Relaxed point defects in MgS7Bi4 (P-3m1)

Each is one defect in a periodic cell, named by the atoms that it adds and removes. Nearby atoms may have rearranged, and its site needn't be the most stable one. Unless it was free, the lattice is the bulk crystal's, which may come from another functional.

One Bi vacancy (Bi27Mg7S49, net moment 1 μB), relaxed in r2SCAN+rVV10:
83
Lattice="-7.9261 -6.8642 0 5.9446 17.1605 0 1.9815 3.4321 -21.8488" pbc="T T T"
S -3.947 2.301 -20.481
S 0.022 2.288 -20.486
S -1.975 5.725 -20.475
S 1.995 5.715 -20.488
S 0.01 9.162 -20.476
S 1.982 12.581 -20.47
S 3.986 16.013 -20.475
Bi -1.962 1.157 -18.564
Bi 1.988 8.021 -18.574
Bi 0.018 4.582 -18.546
Bi -1.975 8.007 -18.524
Bi 0.013 11.444 -18.523
Bi 3.975 11.443 -18.533
Bi 1.994 14.879 -18.55
S -5.931 -3.415 -17.088
S -3.942 0.025 -17.139
S -1.972 3.436 -17.098
S 0.038 6.852 -17.089
S 1.995 10.276 -17.102
S 3.971 13.746 -17.076
S 5.934 17.152 -17.074
S -0.037 2.244 -14.293
S 1.929 12.464 -14.349
S -5.169 -1.2 -14.181
S -3.939 2.318 -14.221
S -1.965 5.723 -14.235
S 0.042 9.064 -14.233
S -3.222 -1.377 -13.949
Bi 0.076 11.478 -12.889
Bi 3.832 11.605 -12.868
Bi -2.108 1.081 -12.776
Bi -0.006 4.393 -12.788
Bi -1.903 7.934 -12.754
Bi 2.072 8.058 -12.774
S -1.838 3.41 -11.127
S -0.156 6.929 -11.096
S 1.98 10.288 -10.957
S -5.989 -3.428 -10.921
S 3.979 13.733 -10.886
S 5.933 17.134 -10.851
S -3.921 0.147 -10.844
Bi 0.068 2.324 -9.091
Bi -0.018 9.202 -9.053
Bi 2.003 12.62 -9.106
Bi 3.973 16.073 -9.099
Bi -3.958 2.246 -8.996
Bi 1.978 5.678 -9.045
Bi -2.075 5.78 -9.048
S -4.049 -2.271 -7.62
S -1.993 1.139 -7.581
S 0.04 4.602 -7.602
S -1.98 8.012 -7.595
S 2.023 8.015 -7.594
S 0.019 11.436 -7.608
S 3.928 11.557 -7.569
S -5.936 -3.431 -4.765
S -3.957 0.002 -4.765
S -1.972 3.439 -4.777
S 0.014 6.871 -4.774
S 1.992 10.305 -4.771
S 3.969 13.745 -4.766
S 5.952 17.166 -4.77
Bi -1.973 -1.136 -3.318
Bi -3.952 2.295 -3.325
Bi 0.008 2.294 -3.325
Bi -1.971 5.728 -3.329
Bi 1.992 5.725 -3.32
Bi 0.011 9.158 -3.325
Bi 1.991 12.591 -3.319
S -3.956 -2.285 -1.378
S -1.976 1.153 -1.38
S 0.007 4.581 -1.38
S -1.97 8.012 -1.387
S 1.989 8.016 -1.382
S 0.013 11.442 -1.381
S 3.977 11.447 -1.384
Mg -5.934 -3.431 -0.014
Mg -3.949 0.01 -0.011
Mg -1.975 3.438 -0.011
Mg 0.006 6.872 -0.012
Mg -1.969 10.298 -0.011
Mg 1.995 10.297 -0.009
Mg 3.977 13.733 -0.01
